Sc2NbMo3 (R-3m)

Sc2NbMo3 was derived from Hf2NbMo3 (R-3m; itself a constructed crystal) by replacing Hf by Sc.

r2SCAN: meta-GGA DFT (our DFT code), gave the structure
HSE06: hybrid DFT (our DFT code), relaxed for itself
PBEsol: plane-wave DFT (our DFT code), relaxed for itself

Computing times, on virtual CPUs of a shared AMD EPYC server
Method | k-points | One run
r2SCAN (our DFT code) | 8×8×8 | 47 s on 1 CPU
PBEsol (our DFT code) | 8×8×8 | 34 s on 1 CPU
mBEEF (VASP) | 8×8×8 | not given
r2SCAN+rVV10 (our DFT code) | 8×8×8 | 30 s on 1 CPU
HSE06 (our DFT code) | 7×7×7 | 44 s on 4 CPUs
PBEsol+DMFT (w2dynamics) | 8×8×8 | not given
One run is the wall time to compute the 6-atom cell from scratch, at fixed geometry with those k-points, plus any analysis of its bands, orbitals and charges, which differs between methods. DMFT's k-points and times are for primitive cells, which can have fewer atoms, and one run covers its bands and all the iterations of its loop.

HSE06 tends to make a metal's bands too wide and its moments too large, so a GGA is often nearer to measurement. The density of states is a broadened average over interpolated bands, and can be 20% or more from the value at the Fermi level itself.

data_Sc2NbMo3
_symmetry_space_group_name_H-M 'R-3m'
_symmetry_Int_Tables_number 166
_cell_length_a 5.371
_cell_length_b 5.371
_cell_length_c 13.436
_cell_angle_alpha 90
_cell_angle_beta 90
_cell_angle_gamma 120
loop_
_atom_site_label
_atom_site_fract_x
_atom_site_fract_y
_atom_site_fract_z
Nb1 0 0 0
Mo1 0 0.5 0.5
Sc1 0 0 0.3764

Formation energy (eV/atom): r2SCAN gives 0.038, HSE06 gives 0.080, PBEsol gives 0.038
Volume per atom (Å³): r2SCAN gives 18.65, HSE06 gives 18.47, PBEsol gives 18.16
Bulk modulus (GPa): r2SCAN gives 154, HSE06 gives 160, PBEsol gives 159
Density of states at E_F (states/eV per atom): r2SCAN gives 1.24, HSE06 gives 1.09, PBEsol gives 1.26
Shear modulus (GPa): r2SCAN gives 44, HSE06 gives 40, PBEsol gives 46
Debye temperature from elasticity (K): r2SCAN gives 317, HSE06 gives 304, PBEsol gives 324

It has no band gap in r2SCAN, and the states at the Fermi level are mainly Mo d and Sc d. It has none in HSE06 either. Dynamical mean-field theory (PBEsol+DMFT in w2dynamics; U = 3.2 eV and J = 0.53 eV on Mo d; U = 3 eV and J = 0.48 eV on Nb d) describes the paramagnet at 600 K. Such results depend on U and J. The paramagnet is a Fermi liquid. It has a mass enhancement of 1.1 and no large unscreened d moment.

At 0 K, PBEsol finds no imaginary vibration at the zone centre. In r2SCAN it is unstable against its elements.